Relaxed point defects in Be2GeSiAs4 (I-4)

Each is one defect in a periodic cell, named by the atoms that it adds and removes. Nearby atoms may have rearranged, and its site needn't be the most stable one. Unless it was free, the lattice is the bulk crystal's, which may come from another functional.

One Ge vacancy (As32Be16Ge7Si8, net moment 2 μB), relaxed in r2SCAN:
63
Lattice="-10.7359 0 0 5.368 5.368 10.7441 0 21.4718 21.4881" pbc="T T T"
Be -5.368 0 0
Be 0 0 0.001
As -9.511 1.302 1.372
As -4.144 1.306 1.366
Be 0.004 2.646 2.707
Be -5.368 2.672 2.687
As -9.367 3.906 4
As -3.979 3.879 4.005
Ge -5.368 5.368 5.372
Ge 0 5.368 5.375
As -6.857 3.979 6.739
As -1.455 3.989 6.746
Be -2.672 5.368 8.057
Be 2.672 5.368 8.057
As -6.674 6.588 9.371
As -1.306 6.592 9.378
Ge -2.679 8.044 10.749
Ge 2.676 8.047 10.739
Be -5.368 10.736 10.744
As -6.586 9.406 12.113
As -1.22 9.43 12.118
As -9.516 12.042 12.118
As -4.15 12.066 12.113
Si -2.691 10.746 13.435
Si 2.691 10.726 13.435
As -6.737 12.197 14.744
As -1.389 12.225 14.749
As -9.356 14.649 14.742
As -4.047 14.683 14.792
Be -8.014 13.461 16.098
Be -2.725 13.458 16.134
As -6.789 14.783 17.441
As -3.947 17.425 17.441
As -3.913 12.115 17.49
As 1.489 12.125 17.483
As -1.462 14.735 17.489
As -9.274 17.473 17.489
Si 0.01 13.427 18.797
Si -5.4 13.452 18.769
Be -8.014 16.108 18.781
Be -2.722 16.099 18.781
Si -5.336 18.755 18.769
Si -0.01 18.781 18.797
As -4.066 14.879 20.116
As 1.33 14.886 20.119
As -6.67 17.329 20.116
As -1.33 17.322 20.119
Be 5.368 16.104 21.488
Ge -8.044 18.793 21.483
Ge -2.689 18.796 21.493
As -6.592 20.166 22.854
As -1.225 20.169 22.86
Be -5.368 18.799 24.175
Be -0.004 18.826 24.195
Si 2.652 21.44 24.207
Si -2.652 21.504 24.207
As -6.747 22.927 25.486
As -1.321 22.893 25.536
Be 2.646 24.114 26.842
Ge -5.368 21.472 26.857
Be -2.643 24.118 26.878
As -4.062 25.62 30.859
As 1.306 25.616 30.866

Li in place of one Be atom (As64Be31Ge16LiSi16, charge -1), relaxed in r2SCAN:
128
Lattice="10.7359 10.7359 0 -10.7359 10.7359 0 0 10.7359 10.7441" pbc="T T T"
Ge -2.698 2.703 0
Be 5.365 5.368 0.003
Ge -2.695 8.038 0
Ge 2.675 8.038 0.005
Be 5.371 10.753 0.002
Ge -8.055 13.386 0.01
Ge -2.682 18.782 0.007
As -1.288 4.133 1.298
As -9.473 11.975 1.335
As -4.183 6.7 1.383
As 1.22 6.67 1.39
As -6.569 9.409 1.361
As -1.227 9.423 1.355
As 4.141 9.429 1.353
As -4.152 12.048 1.38
As 1.216 12.045 1.38
As 6.59 12.046 1.383
As -6.602 14.796 1.363
As -1.227 14.794 1.356
As 4.141 14.795 1.358
As -4.153 17.411 1.376
As 1.216 17.418 1.376
As -1.232 20.168 1.367
Li -0.009 2.714 2.685
Si -2.701 5.383 2.652
Be -5.372 8.068 2.691
Be -0.004 8.06 2.687
Be 5.365 8.066 2.682
Si -8.041 10.717 2.655
Si -2.685 10.732 2.684
Si 2.685 10.734 2.688
Be -5.376 13.435 2.687
Be -0.003 13.433 2.687
Be 5.37 13.432 2.686
Si -8.035 16.117 2.721
Si -2.688 16.101 2.687
Si 2.681 16.106 2.685
Be -0.001 18.806 2.688
Si -2.701 21.457 2.717
As -1.373 6.818 4
As -3.989 9.27 4.006
As 1.375 9.271 4.003
As -6.748 12.19 3.998
As -1.375 12.196 4.008
As 3.997 12.196 4.009
As -3.996 14.639 4.006
As 1.375 14.64 4.004
As 6.752 14.642 3.991
As -6.721 17.595 4.004
As -1.373 17.564 4.006
As 3.993 17.565 4.011
As -4.011 19.981 3.997
As 1.378 20.012 4
As -9.282 14.691 4.057
As -1.44 22.877 4.056
Be -2.674 8.056 5.368
Be 2.69 8.067 5.377
Ge -0.002 10.728 5.376
Be -8.028 13.44 5.386
Be -2.686 13.43 5.376
Be 2.686 13.43 5.375
Be 8.041 13.419 5.379
Ge -10.708 16.1 5.365
Ge -5.376 16.104 5.372
Ge -0.007 16.094 5.378
Ge 5.369 16.089 5.365
Be -2.687 18.796 5.373
Be 2.677 18.799 5.372
Ge -5.364 21.458 5.372
Ge -0.026 21.458 5.368
Ge 5.361 21.466 5.367
As -3.914 12.11 6.732
As 1.457 12.114 6.735
As -9.283 17.491 6.737
As -3.909 17.477 6.732
As 1.457 17.476 6.735
As 6.827 17.476 6.727
As 1.456 22.841 6.718
As -3.912 22.852 6.732
As -1.458 25.471 6.737
As -1.47 9.362 6.754
As -6.831 14.729 6.759
As -1.47 14.726 6.758
As 3.903 14.729 6.753
As -6.835 20.104 6.755
As -1.463 20.09 6.754
As 3.901 20.096 6.751
Si 0.001 24.154 8.044
Si 0.004 8.053 8.057
Be -2.685 10.754 8.063
Be 2.685 10.753 8.065
Si -5.372 13.424 8.06
Si -0.002 13.418 8.071
Be -8.057 16.121 8.054
Be -2.69 16.117 8.063
Be 2.678 16.109 8.065
Be 8.057 16.113 8.052
Si -5.368 18.789 8.058
Si -0.009 18.787 8.056
Si 5.367 18.784 8.059
Be -2.684 21.485 8.052
Be 2.675 21.485 8.054
Si -5.369 24.146 8.059
As -1.315 11.961 9.387
As -4.071 14.878 9.371
As 1.313 14.874 9.392
As -6.681 17.325 9.37
As -1.306 17.329 9.368
As 4.058 17.321 9.376
As -9.43 20.247 9.374
As 1.309 20.245 9.377
As 6.679 20.247 9.381
As -4.053 20.252 9.376
As -6.669 22.697 9.372
As -1.304 22.692 9.368
As 4.056 22.69 9.372
As -4.057 25.617 9.373
As 1.308 25.616 9.374
As -1.309 28.061 9.371
Be -5.373 16.12 10.741
Be -0.01 16.133 10.732
Ge -8.05 18.787 10.742
Be -10.725 21.465 10.735
Be -5.365 21.48 10.742
Be 0.001 21.48 10.742
Ge -2.687 24.145 10.738
Ge 2.679 24.149 10.742
Be 0.001 26.852 10.741

Li in place of one Be atom (As64Be31Ge16LiSi16, atomic moments summing to 0.6 μB), relaxed in r2SCAN:
128
Lattice="10.7359 10.7359 0 -10.7359 10.7359 0 0 10.7359 10.7441" pbc="T T T"
Be -5.373 5.373 0.002
Ge -2.697 8.036 0.004
Ge 2.681 8.04 0.003
Be -5.365 10.736 -0.001
Be 0 10.739 0
Be 5.372 10.747 0.004
Ge -8.052 13.383 0.008
Ge 2.678 13.41 0.002
Ge 8.04 13.425 0.005
Be -5.369 16.101 0.003
Be -0.001 16.11 0
Ge -2.683 18.78 0.01
Ge 2.684 18.781 0.001
As -1.292 4.151 1.292
As -9.471 11.982 1.338
As -4.185 6.7 1.384
As 1.223 6.679 1.388
As -6.568 9.406 1.361
As -1.226 9.423 1.356
As 4.144 9.43 1.356
As -4.152 12.047 1.379
As 1.214 12.044 1.381
As 6.589 12.045 1.389
As -6.598 14.795 1.362
As -1.225 14.792 1.358
As 4.141 14.792 1.361
As -4.152 17.411 1.378
As 1.215 17.415 1.378
As -1.229 20.167 1.371
Li -0.014 2.706 2.689
Si -2.705 5.382 2.664
Be -0.005 8.056 2.688
Be 5.364 8.06 2.681
Si -8.04 10.709 2.657
Si -2.686 10.729 2.685
Si 2.685 10.732 2.69
Be -5.377 13.428 2.687
Be -0.004 13.427 2.689
Be 5.367 13.427 2.69
Si -8.029 16.12 2.713
Si -2.687 16.096 2.688
Si 2.681 16.1 2.688
Be -0.003 18.796 2.69
Be 5.363 18.797 2.695
Si -2.7 21.45 2.72
As -1.375 6.826 4.006
As -3.991 9.271 4.008
As 1.373 9.272 4.005
As -6.746 12.187 3.997
As -1.376 12.195 4.01
As 3.996 12.196 4.013
As -3.996 14.636 4.006
As 1.374 14.637 4.007
As 6.747 14.642 3.997
As -6.72 17.599 4.01
As -1.374 17.56 4.009
As 3.989 17.565 4.013
As -4.012 19.979 4.003
As 1.375 20.01 4.002
As -9.279 14.71 4.065
As -1.442 22.879 4.06
Be -2.677 8.055 5.374
Be 2.687 8.063 5.378
Ge -0.003 10.727 5.379
Be -8.034 13.413 5.384
Be -2.685 13.424 5.377
Be 2.687 13.425 5.378
Ge -10.716 16.105 5.377
Ge -5.374 16.099 5.37
Ge -0.006 16.09 5.38
Ge 5.366 16.089 5.369
Be -2.686 18.786 5.376
Be 2.677 18.793 5.375
Ge -5.364 21.456 5.374
Ge -0.029 21.451 5.37
Ge 5.361 21.461 5.37
Be -2.698 24.15 5.384
As -3.913 12.11 6.733
As 1.459 12.112 6.737
As -9.278 17.496 6.744
As -3.907 17.473 6.735
As 1.458 17.475 6.736
As 6.827 17.477 6.729
As 1.452 22.838 6.721
As -3.911 22.851 6.736
As -1.462 25.472 6.742
As -1.47 9.365 6.758
As -6.837 14.733 6.754
As -1.469 14.724 6.759
As 3.903 14.729 6.755
As -6.835 20.104 6.757
As -1.466 20.088 6.757
As 3.9 20.096 6.753
Si -0.001 24.15 8.048
Be -2.687 10.748 8.066
Be 2.683 10.746 8.067
Si 0.001 13.415 8.072
Be -2.69 16.105 8.065
Be 2.679 16.104 8.065
Be 8.053 16.109 8.055
Si -5.368 18.782 8.06
Si -0.007 18.782 8.058
Si 5.368 18.781 8.061
Be -2.686 21.478 8.054
Be 2.674 21.477 8.057
Si -5.368 24.143 8.06
Si 5.362 24.15 8.059
Be 2.673 26.847 8.057
Si 0.002 29.523 8.063
As -1.313 11.961 9.388
As -4.072 14.878 9.375
As 1.315 14.875 9.392
As -6.682 17.321 9.373
As -1.31 17.329 9.37
As 4.059 17.321 9.377
As -9.429 20.249 9.38
As 1.308 20.245 9.379
As 6.678 20.248 9.384
As -4.055 20.251 9.377
As -6.668 22.696 9.373
As -1.306 22.69 9.372
As 4.054 22.688 9.375
As -4.057 25.616 9.376
As 1.305 25.614 9.378
As -1.311 28.062 9.375
Be 0 16.13 10.732
Be -10.726 21.459 10.739
Ge -2.688 24.143 10.74

One interstitial H atom (As24Be12Ge6HSi6, charge +1), loosely relaxed in r2SCAN:
49
Lattice="2.684 -8.0519 -5.372 2.684 8.0519 -5.372 8.0519 -2.684 5.372" pbc="T T T"
Be 5.397 -2.678 -8.037
Si 8.085 -0.006 -8.012
Be 5.379 2.691 -8.038
As 4.017 -3.879 -6.705
As 6.745 -1.442 -6.708
As 4.014 1.479 -6.716
Ge 5.397 -5.351 -5.359
Be 2.693 -2.655 -5.369
Be 8.057 -2.672 -5.368
Be 2.703 2.701 -5.371
Ge 5.381 0.025 -5.343
Ge 10.67 0.108 -5.302
Ge 5.396 5.371 -5.336
Be 2.828 7.88 -5.226
As 3.956 -6.728 -3.954
As 6.836 -3.966 -3.982
As 12.178 -3.998 -3.953
As 3.915 -1.359 -3.989
As 9.268 -1.366 -3.984
As 6.841 1.401 -3.98
As 3.917 4.003 -3.986
Be 8.068 -5.335 -2.681
Si 5.374 -2.66 -2.671
Si 10.74 -2.649 -2.659
Be 2.705 0.025 -2.68
Be 8.057 0.018 -2.673
Si 5.376 2.698 -2.671
Be 8.053 5.286 -2.7
As 9.314 -9.318 -1.459
As 6.668 -6.53 -1.36
As 4.062 -4.122 -1.35
As 1.358 -1.223 -1.361
As 4.066 1.236 -1.351
As 9.435 1.236 -1.351
As 9.429 -4.117 -1.349
As 6.692 -1.207 -1.35
As 6.683 4.16 -1.347
H 10.41 -9.518 -0.38
Be 5.359 -5.341 0.009
Ge 8.064 -2.656 0.016
Be 5.385 0.013 -0.001
Ge 8.066 2.708 -0.008
As 6.59 1.358 1.347
As 9.544 -6.651 1.392
As 6.629 -4.066 1.376
As 4.188 -1.289 1.404
As 9.528 -1.283 1.384
Si 8.102 0.111 2.626
Si 8.073 -5.363 2.711

One interstitial H atom (As24Be12Ge6HSi6, charge -1), loosely relaxed in r2SCAN:
49
Lattice="2.684 -8.0519 -5.372 2.684 8.0519 -5.372 8.0519 -2.684 5.372" pbc="T T T"
Si 7.781 -0.259 -8.338
Be 5.372 -2.665 -8.048
As 3.972 -3.887 -6.766
As 4.002 1.474 -6.741
As 6.695 -1.498 -6.638
Ge 5.349 -5.312 -5.378
Be 2.695 2.703 -5.384
Be 8.061 -2.678 -5.347
Ge 5.367 0.022 -5.346
As 3.836 -6.632 -4.069
As 6.826 -3.977 -3.99
As 12.212 -3.952 -3.998
As 3.89 -1.362 -4.004
As 9.289 -1.35 -4.012
As 6.833 1.409 -3.998
As 3.917 4.011 -3.998
H 4.26 6.896 -3.878
Be 7.994 -5.401 -2.67
Be 2.662 -5.319 -2.715
Si 5.354 -2.674 -2.691
Si 10.728 -2.665 -2.689
Be 2.668 0.015 -2.693
Be 8.065 0.019 -2.704
Si 5.364 2.703 -2.68
As 6.56 -6.686 -1.489
As 9.385 -9.498 -1.386
As 4.035 -4.136 -1.385
As 9.394 -4.134 -1.381
As 1.302 -1.197 -1.368
As 6.688 -1.205 -1.392
As 4.035 1.25 -1.362
As 9.422 1.254 -1.362
As 6.682 4.168 -1.366
Ge 7.996 -7.998 -0.07
Be 5.379 -5.394 -0.082
Be 10.718 -10.682 -0.034
Be 10.717 -5.352 -0.022
Ge 8.039 -2.669 -0.006
Ge 2.705 -2.648 0.006
Be 5.388 0.019 -0.037
Ge 8.057 2.72 0.015
As 9.482 -6.657 1.346
As 6.578 -4.073 1.34
As 4.226 -1.312 1.333
As 9.5 -1.284 1.361
As 6.581 1.328 1.354
Si 8.052 -5.343 2.672
Be 5.381 -2.691 2.654
Si 8.025 0.009 2.677

One interstitial H atom (As24Be12Ge6HSi6, atomic moments summing to 0.5 μB), relaxed in r2SCAN:
49
Lattice="2.684 -8.0519 -5.372 2.684 8.0519 -5.372 8.0519 -2.684 5.372" pbc="T T T"
H 7.088 -1.07 -9.138
Si 7.944 -0.086 -8.167
Be 5.353 -2.667 -8.063
As 3.965 -3.899 -6.765
As 6.69 -1.473 -6.679
As 3.982 1.471 -6.743
Ge 5.352 -5.332 -5.394
Be 8.051 -2.682 -5.371
Ge 5.342 0.023 -5.352
As 3.86 -6.683 -4.053
As 6.816 -3.98 -4.01
As 12.187 -3.962 -4.007
As 3.875 -1.371 -4.012
As 9.261 -1.363 -4.01
As 6.814 1.398 -4.001
As 3.902 4.016 -4.013
Be 8.022 -5.382 -2.703
Be 2.647 -5.346 -2.711
Si 5.348 -2.676 -2.708
Si 10.716 -2.669 -2.693
Be 2.664 0.009 -2.704
Be 8.045 0.016 -2.703
Si 5.355 2.71 -2.695
As 9.392 -9.502 -1.396
As 6.633 -6.622 -1.416
As 4.042 -4.151 -1.403
As 9.394 -4.135 -1.382
As 1.299 -1.212 -1.372
As 6.669 -1.218 -1.388
As 4.033 1.248 -1.383
As 9.409 1.246 -1.374
As 6.671 4.165 -1.374
Be 5.348 -5.387 -0.051
Be 5.372 0.028 -0.051
Ge 8.019 -8.039 -0.032
Be 10.711 -5.361 -0.031
Ge 2.699 -2.681 -0.027
Ge 8.037 -2.67 -0.011
Be 10.727 0.019 -0.021
Ge 8.045 2.71 -0.004
As 9.486 -6.662 1.346
As 6.575 -4.069 1.333
As 4.196 -1.31 1.325
As 6.576 1.32 1.344
As 9.5 -1.292 1.356
Si 8.039 -5.352 2.667
Be 5.365 -2.698 2.658
Si 8.026 0.006 2.66
Be 8.026 -2.658 5.333

One Si vacancy (As32Be16Ge8Si7), relaxed in r2SCAN:
63
Lattice="-10.7359 0 0 5.368 5.368 10.7441 0 21.4718 21.4881" pbc="T T T"
As -9.522 1.306 1.366
As -4.149 1.308 1.36
Be -5.382 2.674 2.686
As -4.004 3.959 3.982
As -9.439 3.957 4.074
Be 2.633 2.701 5.36
Ge -5.404 5.368 5.375
Ge -0.328 5.172 5.572
As -6.86 3.994 6.737
Be 2.638 5.386 8.031
Be -2.883 5.58 8.225
As -6.691 6.575 9.364
As -1.288 6.587 9.369
Be -5.365 5.372 10.73
Ge -8.044 8.052 10.744
Ge -2.686 8.047 10.754
Be -5.366 10.732 10.75
Be 0.014 10.702 10.778
As -6.59 9.429 12.119
As -1.238 9.42 12.137
As -9.517 12.043 12.111
As -4.155 12.04 12.124
Be -5.335 8.085 13.44
Si -8.02 10.79 13.431
Be -5.38 13.419 13.429
Be -0.003 13.415 13.429
Si -2.729 10.71 13.472
As -1.389 12.2 14.742
As -9.36 14.645 14.743
As -4.003 14.64 14.747
As -6.702 12.196 14.754
Be -8.025 13.426 16.072
Be -2.723 13.387 16.12
Ge -5.361 16.099 16.136
As -3.984 12.041 17.416
As 1.447 12.136 17.443
As -6.832 14.721 17.485
As -1.487 14.725 17.476
As -9.263 17.479 17.504
As -3.898 17.47 17.507
Si -5.335 13.4 18.765
Si -0.021 13.428 18.801
Be -2.694 16.092 18.821
Be 2.703 16.09 18.817
As -4.065 14.865 20.127
As 1.308 14.874 20.121
As -1.306 17.319 20.122
As -6.661 17.257 20.172
Ge 2.705 18.746 21.505
Ge -2.688 18.782 21.486
Be -5.366 21.444 21.485
As -1.213 20.164 22.841
As -6.593 20.158 22.86
Si -2.683 21.469 24.159
Si 2.677 21.47 24.179
As -6.761 22.945 25.505
As -1.348 22.936 25.482
Be -2.883 23.991 26.659
Ge 5.357 21.465 26.851
As -0.187 24.25 29.426
Si 5.345 24.159 29.53
As -4.039 25.571 30.857
As 1.311 25.597 30.861
